Relaxed structures from a DFT study of these cases:
- tetrakis(dimethylamido)zirconium adsorbed on a full inhibitor layer of butanethiol (bound by BuSH → C4H9S* + ½ H2; 6.1 per nm²) on bare Cu(111)
- the reaction [C4H9S]* + Zr(NMe2)4 → NMe2* + [C4H9S]Zr(NMe2)3* (Zr(NMe2)4 = tetrakis(dimethylamido)zirconium) at a full inhibitor layer of butanethiol (bound by BuSH → C4H9S* + ½ H2; 6.1 per nm²) on bare Cu(111)
- the reaction Zr(NMe2)4 → C8H23N4Zr* + H* (by C-H scission; Zr(NMe2)4 = tetrakis(dimethylamido)zirconium) at a full inhibitor layer of butanethiol (bound by BuSH → C4H9S* + ½ H2; 6.1 per nm²) on bare Cu(111)
- tetrakis(dimethylamido)zirconium adsorbed on a full inhibitor layer of butanethiol (bound by BuSH → C4H9S* + ½ H2; 6.1 per nm²), less one molecule per cell, on bare Cu(111)
- the reaction Zr(NMe2)4 → C8H23N4Zr* + H* (by C-H scission; Zr(NMe2)4 = tetrakis(dimethylamido)zirconium) at a full inhibitor layer of butanethiol (bound by BuSH → C4H9S* + ½ H2; 6.1 per nm²), less one molecule per cell, on bare Cu(111)
- the reaction [C4H9S]* + Zr(NMe2)4 → NMe2* + [C4H9S]Zr(NMe2)3 (Zr(NMe2)4 = tetrakis(dimethylamido)zirconium) at a full inhibitor layer of butanethiol (bound by BuSH → C4H9S* + ½ H2; 6.1 per nm²), less one molecule per cell, on bare Cu(111)
- the reaction Zr(NMe2)4 → Zr(NMe2)3* + NMe2* (Zr(NMe2)4 = tetrakis(dimethylamido)zirconium) at a full inhibitor layer of butanethiol (bound by BuSH → C4H9S* + ½ H2; 6.1 per nm²), less one molecule per cell, on bare Cu(111)

They can include metastable forms and reference structures, such as a clean host or a free molecule. Learned potentials proposed many of the starting structures, and made any amorphous part.

A slab (C44Cu108H105N4S9Zr), relaxed in r2SCAN+rVV10 with the first 54 atoms held:
271
Lattice="13.0813 0 0 -6.5407 11.3288 0 0 0 35" pbc="T T F"
Cu 2.907 0 6
Cu 7.267 0 6
Cu 11.628 0 6
Cu 0.727 1.259 6
Cu 5.087 1.259 6
Cu 9.448 1.259 6
Cu -1.454 2.518 6
Cu 2.907 2.518 6
Cu 7.267 2.518 6
Cu 0.727 3.776 6
Cu 5.087 3.776 6
Cu 9.448 3.776 6
Cu -1.454 5.035 6
Cu 2.907 5.035 6
Cu 7.267 5.035 6
Cu -3.634 6.294 6
Cu 0.727 6.294 6
Cu 5.087 6.294 6
Cu -1.454 7.553 6
Cu 2.907 7.553 6
Cu 7.267 7.553 6
Cu -3.634 8.811 6
Cu 0.727 8.811 6
Cu 5.087 8.811 6
Cu -5.814 10.07 6
Cu -1.453 10.07 6
Cu 2.907 10.07 6
Cu 1.454 0 8.055
Cu 5.814 0 8.055
Cu 10.174 0 8.055
Cu -0.727 1.259 8.055
Cu 3.634 1.259 8.055
Cu 7.994 1.259 8.055
Cu 1.454 2.518 8.055
Cu 5.814 2.518 8.055
Cu 10.174 2.518 8.055
Cu -0.727 3.776 8.055
Cu 3.634 3.776 8.055
Cu 7.994 3.776 8.055
Cu -2.907 5.035 8.055
Cu 1.454 5.035 8.055
Cu 5.814 5.035 8.055
Cu -0.727 6.294 8.055
Cu 3.634 6.294 8.055
Cu 7.994 6.294 8.055
Cu -2.907 7.553 8.055
Cu 1.454 7.553 8.055
Cu 5.814 7.553 8.055
Cu -5.087 8.811 8.055
Cu -0.727 8.811 8.055
Cu 3.634 8.811 8.055
Cu -2.907 10.07 8.055
Cu 1.454 10.07 8.055
Cu 5.814 10.07 8.055
Cu 2.166 1.249 10.132
Cu 6.526 1.249 10.134
Cu 10.885 1.249 10.134
Cu -0.005 2.516 10.092
Cu 4.356 2.516 10.094
Cu 8.716 2.515 10.094
Cu 2.178 3.756 10.094
Cu 6.538 3.757 10.097
Cu 10.898 3.757 10.094
Cu -0.015 5.025 10.134
Cu 4.347 5.025 10.133
Cu 8.705 5.025 10.133
Cu -2.185 6.292 10.093
Cu 2.175 6.292 10.092
Cu 6.536 6.292 10.094
Cu -0.002 7.532 10.095
Cu 4.358 7.533 10.094
Cu 8.718 7.534 10.094
Cu -2.195 8.802 10.132
Cu 2.165 8.801 10.133
Cu 6.526 8.801 10.133
Cu -4.365 10.068 10.093
Cu -0.004 10.069 10.093
Cu 4.355 10.068 10.092
Cu -2.183 11.311 10.095
Cu 2.178 11.31 10.096
Cu 6.538 11.308 10.094
Cu 0.73 1.252 12.143
Cu 5.095 1.253 12.149
Cu -1.447 2.559 12.145
Cu 2.913 2.556 12.147
Cu 7.275 2.558 12.149
Cu 0.734 3.721 12.144
Cu 5.093 3.722 12.147
Cu 9.454 3.721 12.143
Cu -1.449 5.029 12.146
Cu 2.912 5.028 12.144
Cu 7.271 5.03 12.15
Cu -3.627 6.336 12.145
Cu 0.735 6.334 12.149
Cu 5.094 6.334 12.147
Cu -1.446 7.498 12.145
Cu 2.914 7.497 12.143
Cu 7.275 7.499 12.146
Cu -3.627 8.806 12.145
Cu 0.731 8.805 12.145
Cu 5.093 8.804 12.144
Cu -5.806 10.109 12.148
Cu -1.446 10.112 12.145
Cu 2.914 10.11 12.146
Cu -3.629 11.275 12.144
Cu 0.735 11.274 12.146
Cu 5.093 11.272 12.142
Cu 9.45 1.252 12.151
S 12.282 1.247 13.909
S 3.586 1.25 13.915
S 7.921 1.251 13.924
S 1.395 5.024 13.914
S 5.75 5.025 13.921
S 10.107 5.027 13.912
S -0.792 8.802 13.914
S 3.575 8.802 13.913
S 7.943 8.806 13.918
H 1 0.358 15.238
H 9.739 0.389 15.247
H 0.996 2.128 15.244
H -1.164 5.896 15.239
H 1.009 7.895 15.229
H 5.374 7.921 15.25
H 1.015 9.665 15.25
H 5.376 9.691 15.238
H 5.346 0.363 15.302
C 0.365 1.241 15.345
H 5.367 2.134 15.273
H 9.697 2.158 15.271
H -1.196 4.126 15.262
H 7.529 4.114 15.264
H 3.198 4.162 15.257
H 3.173 5.932 15.256
H 7.555 5.885 15.263
H -3.329 7.954 15.257
C 0.379 8.781 15.347
C 4.742 8.807 15.349
H -3.36 9.723 15.254
C 4.722 1.258 15.379
C 9.085 1.257 15.364
C -1.813 5.024 15.353
C 2.552 5.038 15.358
C 6.909 5.009 15.365
C -3.978 8.827 15.36
C -0.42 1.235 16.643
H 3.243 2.168 16.633
C -2.603 5.057 16.647
C -0.398 8.766 16.649
C 3.959 8.817 16.648
H 7.673 0.323 16.685
H 3.239 0.42 16.683
H 12.005 0.357 16.667
C 8.307 1.218 16.667
C 3.903 1.292 16.654
H -1.085 2.107 16.67
H 7.621 2.072 16.71
H 1.12 4.14 16.682
H 5.441 4.161 16.682
H 9.796 4.199 16.68
C 1.762 5.029 16.653
C 6.12 5.022 16.661
H -3.241 5.949 16.659
H 1.084 5.89 16.671
H 5.478 5.911 16.687
H -1.069 7.899 16.661
H 3.296 7.944 16.68
H 7.684 7.922 16.691
C -4.762 8.816 16.658
H -1.047 9.649 16.698
H -5.447 9.672 16.677
H 3.301 9.694 16.67
H 1.14 0.363 17.842
H 9.926 0.393 17.82
H 1.149 2.108 17.823
H -1.014 5.893 17.834
H 1.172 7.859 17.81
H 5.526 9.691 17.838
C 0.484 1.24 17.87
C 9.217 1.225 17.893
C 4.75 1.333 17.924
H 9.827 2.136 17.89
H 5.424 2.196 17.882
H -1.086 4.149 17.877
H 7.649 4.106 17.871
H 3.342 4.198 17.855
C -1.711 5.05 17.884
C 7.015 5 17.897
C 2.658 5.054 17.888
H 3.297 5.944 17.854
H 7.703 5.852 17.862
H 5.518 7.944 17.851
H -3.171 8.002 17.859
C 0.51 8.73 17.874
C 4.861 8.821 17.879
C -3.863 8.852 17.89
H 1.17 9.604 17.862
H -3.232 9.748 17.854
H 5.399 0.45 17.964
H 3.215 2.266 19.143
H 7.844 0.208 19.23
C 8.442 1.123 19.2
C -0.292 1.262 19.179
C 3.892 1.408 19.181
H -0.935 2.145 19.238
C 1.87 5.034 19.191
C 6.225 5.031 19.199
C -2.508 5.116 19.18
H -3.11 6.028 19.226
H -0.897 7.795 19.24
C -0.269 8.689 19.181
C -4.65 8.827 19.194
C 4.077 8.838 19.184
H 3.435 9.721 19.245
H 12.145 0.383 19.278
H 3.275 0.511 19.293
H 7.752 1.965 19.318
H 1.241 4.141 19.258
H 5.556 4.169 19.277
H 9.888 4.268 19.264
H 1.21 5.903 19.266
H 5.605 5.93 19.263
H 7.815 7.926 19.265
H 3.43 7.959 19.27
H -0.928 9.557 19.274
H -5.321 9.688 19.266
H 0.381 1.283 20.04
H 0.401 8.685 20.044
H 4.744 8.848 20.049
H 9.106 1.115 20.067
H 4.501 1.507 20.08
H 2.533 5.041 20.059
H 6.887 5.02 20.068
H -1.854 5.103 20.055
H -3.986 8.848 20.061
H 6.107 0.079 20.795
H 10.756 2.676 21.042
H 6.433 2.573 21.363
H 2.939 10.28 21.719
H 9.229 3.189 21.769
C -0.398 11.234 21.881
C 10.252 2.878 22
H 0.009 10.234 22.045
H 2.367 8.663 22.144
H 12.139 0.986 22.204
H -1.44 11.237 22.241
C 6.425 2.234 22.411
H 10.769 3.737 22.457
H 4.04 9.139 22.501
C 2.998 9.497 22.49
N 6.946 0.893 22.557
H 5.388 2.314 22.775
N 10.262 1.722 22.863
H 7.023 2.95 22.989
C 11.61 1.263 23.129
H -0.867 2.037 23.628
Zr 8.668 0.676 23.662
H 11.6 0.382 23.78
N 2.579 10.008 23.778
H 2.032 8.15 24.619
C 2.667 9.024 24.827
H 3.696 8.65 24.951
H 6.36 0.646 25.552
N 8.334 1.367 25.574
H 2.349 9.457 25.776
H 10.206 2.248 25.905
C 7.042 1.198 26.206
C 9.245 2.119 26.407
H 6.57 2.165 26.439
H 8.853 3.121 26.641
H 7.121 0.64 27.151
H 9.429 1.613 27.366

A slab (C44Cu108H105N4S9Zr), relaxed in r2SCAN+rVV10 with the first 54 atoms held:
271
Lattice="13.0813 0 0 -6.5407 11.3288 0 0 0 35" pbc="T T F"
Cu 2.907 0 6
Cu 7.267 0 6
Cu 11.628 0 6
Cu 0.727 1.259 6
Cu 5.087 1.259 6
Cu 9.448 1.259 6
Cu -1.454 2.518 6
Cu 2.907 2.518 6
Cu 7.267 2.518 6
Cu 0.727 3.776 6
Cu 5.087 3.776 6
Cu 9.448 3.776 6
Cu -1.454 5.035 6
Cu 2.907 5.035 6
Cu 7.267 5.035 6
Cu -3.634 6.294 6
Cu 0.727 6.294 6
Cu 5.087 6.294 6
Cu -1.454 7.553 6
Cu 2.907 7.553 6
Cu 7.267 7.553 6
Cu -3.634 8.811 6
Cu 0.727 8.811 6
Cu 5.087 8.811 6
Cu -5.814 10.07 6
Cu -1.453 10.07 6
Cu 2.907 10.07 6
Cu 1.454 0 8.055
Cu 5.814 0 8.055
Cu 10.174 0 8.055
Cu -0.727 1.259 8.055
Cu 3.634 1.259 8.055
Cu 7.994 1.259 8.055
Cu 1.454 2.518 8.055
Cu 5.814 2.518 8.055
Cu 10.174 2.518 8.055
Cu -0.727 3.776 8.055
Cu 3.634 3.776 8.055
Cu 7.994 3.776 8.055
Cu -2.907 5.035 8.055
Cu 1.454 5.035 8.055
Cu 5.814 5.035 8.055
Cu -0.727 6.294 8.055
Cu 3.634 6.294 8.055
Cu 7.994 6.294 8.055
Cu -2.907 7.553 8.055
Cu 1.454 7.553 8.055
Cu 5.814 7.553 8.055
Cu -5.087 8.811 8.055
Cu -0.727 8.811 8.055
Cu 3.634 8.811 8.055
Cu -2.907 10.07 8.055
Cu 1.454 10.07 8.055
Cu 5.814 10.07 8.055
Cu 2.165 1.249 10.133
Cu 6.527 1.249 10.134
Cu 10.885 1.248 10.132
Cu -0.005 2.516 10.091
Cu 4.356 2.516 10.094
Cu 8.716 2.516 10.095
Cu 2.178 3.757 10.095
Cu 6.538 3.757 10.097
Cu 10.898 3.757 10.096
Cu -0.017 5.025 10.135
Cu 4.345 5.025 10.136
Cu 8.705 5.025 10.135
Cu -2.185 6.292 10.095
Cu 2.175 6.291 10.093
Cu 6.536 6.292 10.096
Cu -0.002 7.533 10.093
Cu 4.358 7.532 10.094
Cu 8.719 7.533 10.095
Cu -2.195 8.802 10.132
Cu 2.166 8.801 10.132
Cu 6.527 8.8 10.133
Cu -4.364 10.068 10.093
Cu -0.004 10.07 10.092
Cu 4.355 10.067 10.092
Cu -2.183 11.31 10.094
Cu 2.178 11.31 10.097
Cu 6.539 11.308 10.093
Cu 0.728 1.251 12.144
Cu 5.094 1.253 12.146
Cu -1.445 2.559 12.142
Cu 2.912 2.557 12.147
Cu 7.274 2.558 12.148
Cu 0.733 3.721 12.143
Cu 5.092 3.722 12.149
Cu 9.454 3.721 12.149
Cu 2.91 5.028 12.149
Cu -3.626 6.334 12.147
Cu 0.733 6.335 12.145
Cu 5.094 6.333 12.15
Cu -1.446 7.498 12.145
Cu 2.913 7.498 12.144
Cu 7.276 7.498 12.148
Cu -3.626 8.805 12.145
Cu 0.731 8.806 12.143
Cu 5.095 8.802 12.142
Cu -5.805 10.107 12.148
Cu -1.444 10.111 12.144
Cu 2.914 10.108 12.148
Cu -3.628 11.273 12.145
Cu 0.735 11.275 12.148
Cu 5.096 11.269 12.141
Cu 9.455 1.252 12.15
Cu -1.453 5.029 12.152
Cu 7.272 5.029 12.152
S 3.581 1.246 13.912
S 12.263 1.246 13.91
S 7.94 1.252 13.919
S 1.38 5.029 13.915
S 5.754 5.024 13.922
S 10.094 5.023 13.923
S -0.795 8.794 13.914
S 3.586 8.801 13.912
S 7.947 8.8 13.92
H 0.991 0.338 15.214
H 1.003 2.109 15.226
H 1.011 7.851 15.2
H 1.035 9.62 15.241
H 5.394 9.695 15.226
H 5.348 0.345 15.278
H 9.725 0.375 15.276
C 0.365 1.227 15.33
H 5.378 2.116 15.258
H 9.692 2.145 15.306
H -1.211 4.099 15.261
H 7.518 4.114 15.285
H 3.191 4.177 15.255
H -1.183 5.869 15.273
H 3.143 5.946 15.272
H 7.544 5.884 15.283
H -3.333 7.915 15.252
H 5.381 7.925 15.256
C 0.392 8.741 15.333
C 4.755 8.816 15.348
H -3.344 9.686 15.261
C 4.729 1.242 15.365
C 9.073 1.246 15.384
C -1.831 4.994 15.369
C 2.534 5.043 15.362
C 6.896 5.008 15.38
C -3.972 8.796 15.361
C -0.405 1.224 16.637
C 3.924 1.274 16.65
H 3.273 2.156 16.644
C -0.374 8.725 16.642
C 3.974 8.845 16.647
H 7.612 0.323 16.654
H 3.254 0.407 16.68
H 12.01 0.353 16.666
C 8.263 1.206 16.666
H -1.06 2.103 16.677
H 7.591 2.072 16.7
H 1.101 4.112 16.66
H 9.786 4.134 16.685
H 5.42 4.158 16.685
C -2.619 4.998 16.666
C 1.736 5.007 16.652
C 6.095 5.022 16.668
H -3.264 5.885 16.697
H 1.049 5.861 16.68
H 5.448 5.908 16.685
H -1.037 7.851 16.666
H 7.685 7.898 16.694
H 3.305 7.977 16.688
C -4.754 8.787 16.661
H -5.433 9.647 16.681
H -1.033 9.601 16.688
H 3.321 9.726 16.657
H 1.16 0.328 17.811
H 1.183 2.074 17.813
H 3.319 4.174 17.847
H 1.201 7.842 17.821
H 1.2 9.589 17.825
H 5.559 9.707 17.823
H 9.823 0.333 17.864
H 5.44 0.406 17.913
C 0.511 1.21 17.855
C 9.13 1.179 17.922
C 4.796 1.294 17.901
H 5.476 2.152 17.853
H -1.07 4.093 17.854
H 7.612 4.115 17.9
C -1.721 4.973 17.899
C 2.618 5.015 17.897
C 6.976 5.008 17.914
H -1.049 5.839 17.874
H 3.24 5.918 17.899
H 7.663 5.861 17.881
H -3.172 7.958 17.866
H 5.507 7.962 17.871
C 0.54 8.715 17.862
C -3.854 8.816 17.893
C 4.872 8.856 17.88
H -3.214 9.705 17.852
H 9.76 2.076 17.951
H 7.659 0.196 19.183
H 12.159 0.347 19.234
C 8.304 1.081 19.2
C -0.263 1.217 19.163
C 3.979 1.358 19.185
H -0.895 2.108 19.239
H 3.319 2.23 19.188
H 1.179 4.047 19.203
C 1.813 4.938 19.187
C -2.505 4.969 19.205
C 6.171 5.045 19.207
H 3.374 8.083 19.245
C -0.239 8.716 19.169
C -4.641 8.809 19.197
C 4.081 8.914 19.179
H -0.949 9.548 19.192
H 3.349 0.471 19.299
H 7.653 1.954 19.317
H 9.92 4.096 19.268
H 5.506 4.18 19.283
H 1.158 5.808 19.296
H -3.136 5.858 19.289
H 5.545 5.941 19.255
H -0.819 7.795 19.288
H 7.814 7.915 19.275
H -5.303 9.677 19.264
H 3.499 9.838 19.252
H 0.402 1.205 20.03
H 0.42 8.82 20.035
H 8.933 1.005 20.091
H 4.623 1.426 20.064
H -1.838 4.948 20.07
H 2.464 4.9 20.064
H 6.822 5.045 20.085
H -3.976 8.828 20.064
H 4.732 8.866 20.055
H -1.128 10.693 21.085
H 10.948 1.375 21.235
H 3.403 6.858 21.178
H 1.732 7.315 21.527
H 6.489 0.613 21.723
H 4.886 11.056 21.666
C 2.717 7.172 21.979
C -0.645 11.066 21.998
C 11.01 0.655 22.064
H -0.962 8.367 22.061
H 8.894 2.345 22.332
H 5.247 8.023 22.389
N 3.173 8.384 22.616
N 0.193 10.061 22.606
H 5.093 0.067 22.676
N 9.718 0.417 22.657
H 2.648 6.331 22.688
H 11.727 1.071 22.79
C -0.538 8.859 22.949
C 9.106 1.635 23.147
C 4.501 8.228 23.172
Zr 2.145 10.066 23.229
H 0.121 8.127 23.437
H 8.151 1.419 23.646
H -1.366 9.062 23.645
H 4.821 9.142 23.688
H 9.743 2.151 23.881
H 4.555 7.406 23.904
N 2.149 10.154 25.301
H 4.112 10.901 25.354
H 0.177 9.511 25.625
C 3.308 10.609 26.036
C 1.053 9.839 26.189
H 9.616 0.158 26.66
H 3.705 9.832 26.708
H 0.75 10.711 26.79
H 1.315 9.038 26.897

A slab (C44Cu108H105N4S9Zr), relaxed in r2SCAN+rVV10 with the first 54 atoms held:
271
Lattice="13.0813 0 0 -6.5407 11.3288 0 0 0 35" pbc="T T F"
Cu 2.907 0 6
Cu 7.267 0 6
Cu 11.628 0 6
Cu 0.727 1.259 6
Cu 5.087 1.259 6
Cu 9.448 1.259 6
Cu -1.454 2.518 6
Cu 2.907 2.518 6
Cu 7.267 2.518 6
Cu 0.727 3.776 6
Cu 5.087 3.776 6
Cu 9.448 3.776 6
Cu -1.454 5.035 6
Cu 2.907 5.035 6
Cu 7.267 5.035 6
Cu -3.634 6.294 6
Cu 0.727 6.294 6
Cu 5.087 6.294 6
Cu -1.454 7.553 6
Cu 2.907 7.553 6
Cu 7.267 7.553 6
Cu -3.634 8.811 6
Cu 0.727 8.811 6
Cu 5.087 8.811 6
Cu -5.814 10.07 6
Cu -1.453 10.07 6
Cu 2.907 10.07 6
Cu 1.454 0 8.055
Cu 5.814 0 8.055
Cu 10.174 0 8.055
Cu -0.727 1.259 8.055
Cu 3.634 1.259 8.055
Cu 7.994 1.259 8.055
Cu 1.454 2.518 8.055
Cu 5.814 2.518 8.055
Cu 10.174 2.518 8.055
Cu -0.727 3.776 8.055
Cu 3.634 3.776 8.055
Cu 7.994 3.776 8.055
Cu -2.907 5.035 8.055
Cu 1.454 5.035 8.055
Cu 5.814 5.035 8.055
Cu -0.727 6.294 8.055
Cu 3.634 6.294 8.055
Cu 7.994 6.294 8.055
Cu -2.907 7.553 8.055
Cu 1.454 7.553 8.055
Cu 5.814 7.553 8.055
Cu -5.087 8.811 8.055
Cu -0.727 8.811 8.055
Cu 3.634 8.811 8.055
Cu -2.907 10.07 8.055
Cu 1.454 10.07 8.055
Cu 5.814 10.07 8.055
Cu 10.895 1.24 10.138
Cu 2.167 1.251 10.13
Cu 6.531 1.253 10.134
Cu -0.002 2.504 10.097
Cu 4.361 2.522 10.095
Cu 8.721 2.516 10.088
Cu 2.178 3.759 10.095
Cu 6.542 3.768 10.098
Cu 10.899 3.751 10.088
Cu -0.024 5.021 10.132
Cu 4.35 5.03 10.134
Cu -2.215 6.299 10.117
Cu 2.174 6.289 10.089
Cu 6.546 6.303 10.097
Cu -0.004 7.527 10.092
Cu 4.367 7.532 10.089
Cu 8.692 7.537 10.09
Cu -2.175 8.804 10.1
Cu 2.168 8.8 10.128
Cu 6.526 8.778 10.136
Cu -4.372 10.07 10.086
Cu 0.006 10.074 10.087
Cu 4.367 10.061 10.096
Cu -2.182 11.312 10.09
Cu 2.188 11.306 10.096
Cu 6.55 11.279 10.114
Cu 8.704 5.043 10.152
Cu 0.732 1.206 12.149
Cu 5.094 1.256 12.142
Cu 9.457 1.259 12.146
Cu 2.909 2.547 12.144
Cu -1.453 2.552 12.146
Cu 7.276 2.562 12.143
Cu 0.727 3.704 12.145
Cu 9.44 3.746 12.131
Cu -1.462 5.037 12.129
Cu 2.905 5.022 12.146
Cu 7.248 5.057 12.137
Cu 0.738 6.323 12.143
Cu 5.114 6.354 12.112
Cu -1.439 7.495 12.139
Cu 2.918 7.496 12.13
Cu -3.572 8.828 12.055
Cu 0.738 8.801 12.14
Cu 5.083 8.802 12.135
Cu -1.426 10.118 12.128
Cu 2.918 10.114 12.15
Cu -3.635 11.271 12.14
Cu 0.743 11.282 12.146
Cu 5.089 3.727 12.153
Cu 9.344 6.429 12.212
Cu 7.29 9.974 12.192
Cu 5.12 11.256 12.153
S 7.999 8.271 13.622
S 3.581 1.241 13.923
S 12.301 1.241 13.932
S 7.936 1.259 13.931
S 1.389 5.009 13.927
S 10.15 5.025 13.887
S 5.742 5.058 13.898
S -0.8 8.803 13.915
S 3.58 8.792 13.918
H -3.683 9.741 14.95
H -3.267 8.04 15.135
C -4.105 8.744 15.111
H 5.384 0.34 15.243
H 9.763 0.378 15.236
H 1.05 2.109 15.241
H 5.402 2.11 15.242
H 7.448 3.999 15.227
H 7.6 5.763 15.246
H -1.139 5.88 15.246
H 1.017 7.899 15.22
H 5.427 7.968 15.229
H 1.009 9.668 15.248
H 5.363 9.742 15.225
H 1.029 0.343 15.258
H 9.742 2.147 15.257
H -1.198 4.11 15.284
H 3.162 4.093 15.279
C 6.893 4.934 15.34
C -1.804 5.018 15.348
H 3.185 5.863 15.288
C 0.379 8.779 15.338
C 4.766 8.832 15.337
C 0.404 1.235 15.355
C 4.76 1.232 15.35
C 9.119 1.253 15.355
C 2.538 4.986 15.377
C -4.889 8.681 16.411
H 7.442 9.479 16.438
H 7.636 7.737 16.466
H 9.765 4.217 16.64
C 6.111 4.989 16.641
C -2.635 5.076 16.612
H -3.275 5.966 16.578
C -0.4 8.758 16.64
C 3.989 8.807 16.642
H 7.711 0.336 16.689
H 3.305 0.379 16.672
H 12.019 0.407 16.686
C 3.987 1.237 16.656
C 8.35 1.227 16.663
C -0.366 1.254 16.662
H 3.347 2.127 16.696
H 7.665 2.084 16.699
H -0.991 2.155 16.7
H 1.072 4.122 16.689
H 5.405 4.151 16.68
C 1.739 4.993 16.669
H 1.085 5.874 16.681
H 5.499 5.899 16.658
H -1.046 7.871 16.656
H 3.355 7.912 16.663
H -1.077 9.62 16.67
H 3.301 9.661 16.668
H -3.382 9.725 17.542
H -3.214 7.993 17.563
C -3.959 8.796 17.615
H 1.157 0.3 17.846
H 5.557 0.331 17.817
H 9.941 0.387 17.845
H 7.633 4.056 17.842
H 7.715 5.804 17.809
H 1.167 7.9 17.846
H 5.569 7.978 17.845
H 1.149 9.646 17.839
C 0.541 1.206 17.888
C 4.891 1.198 17.884
C 9.256 1.242 17.89
H 1.245 2.044 17.853
H 5.547 2.076 17.881
H 9.896 2.132 17.859
H 3.268 4.11 17.904
H -1.167 4.205 17.936
C 2.621 4.994 17.914
C 7.015 4.962 17.869
C -1.793 5.102 17.881
H 3.296 5.857 17.879
H -1.107 5.954 17.863
C 0.496 8.767 17.873
C 4.881 8.829 17.879
H 5.513 9.724 17.853
C -4.667 8.747 18.961
C -2.672 5.167 19.127
H -3.315 6.083 19.054
H 7.829 7.827 19.079
H -5.359 9.585 19.087
H 3.467 0.258 19.229
C 4.109 1.145 19.191
C -0.238 1.242 19.196
C 8.479 1.207 19.201
H 9.713 4.328 19.201
C 1.816 5.025 19.209
C 6.248 5.022 19.184
H 5.638 5.928 19.242
H 3.466 7.901 19.24
C -0.291 8.776 19.176
C 4.086 8.8 19.179
H -0.956 9.643 19.229
H 3.417 9.663 19.25
H 7.844 0.317 19.256
H 12.163 0.389 19.278
H 3.458 2.019 19.299
H -0.851 2.148 19.259
H 7.823 2.078 19.296
H 1.16 4.152 19.286
H 5.574 4.167 19.286
H 1.184 5.918 19.255
H -0.921 7.881 19.27
H -3.941 8.793 19.781
H 6.925 5.02 20.045
H 0.371 8.806 20.044
H 4.775 1.115 20.058
H 0.426 1.229 20.065
H 9.149 1.194 20.065
H 2.468 5.032 20.086
H -2.055 5.139 20.052
H 4.743 8.813 20.052
Cu -2.996 6.62 20.815
H -2.474 9.731 21.42
H -1.564 2.822 21.507
H 9.108 3.35 21.498
H -0.331 5.803 21.569
H -4.778 8.999 21.818
H 0.835 7.081 21.924
H -1.129 8.718 21.977
C -2.151 9.026 22.198
C 0.369 6.173 22.335
N -3.033 7.858 22.276
H 1.156 5.412 22.44
C -1.555 3.062 22.584
C 9.195 3.589 22.571
H 8.004 7.436 22.601
C -4.402 8.295 22.571
H -0.557 3.423 22.842
H 8.447 4.364 22.785
N 10.523 4.043 22.922
H 11.364 2.115 23.12
H 8.91 2.688 23.135
H -2.147 9.574 23.152
Zr -2.322 6.029 23.45
H -4.443 8.797 23.546
N -0.325 6.423 23.582
H 0.998 7.9 24.31
C 0.542 6.944 24.609
H 1.364 6.25 24.836
N -3.398 6.285 25.175
H -2.427 8.149 25.268
H 8.583 4.518 25.353
H -0.018 7.109 25.532
C -3.143 7.543 25.841
C 8.729 5.464 25.878
H 7.75 5.96 25.968
H -4.056 8.147 25.956
H -2.713 7.401 26.844
H 9.069 5.232 26.898
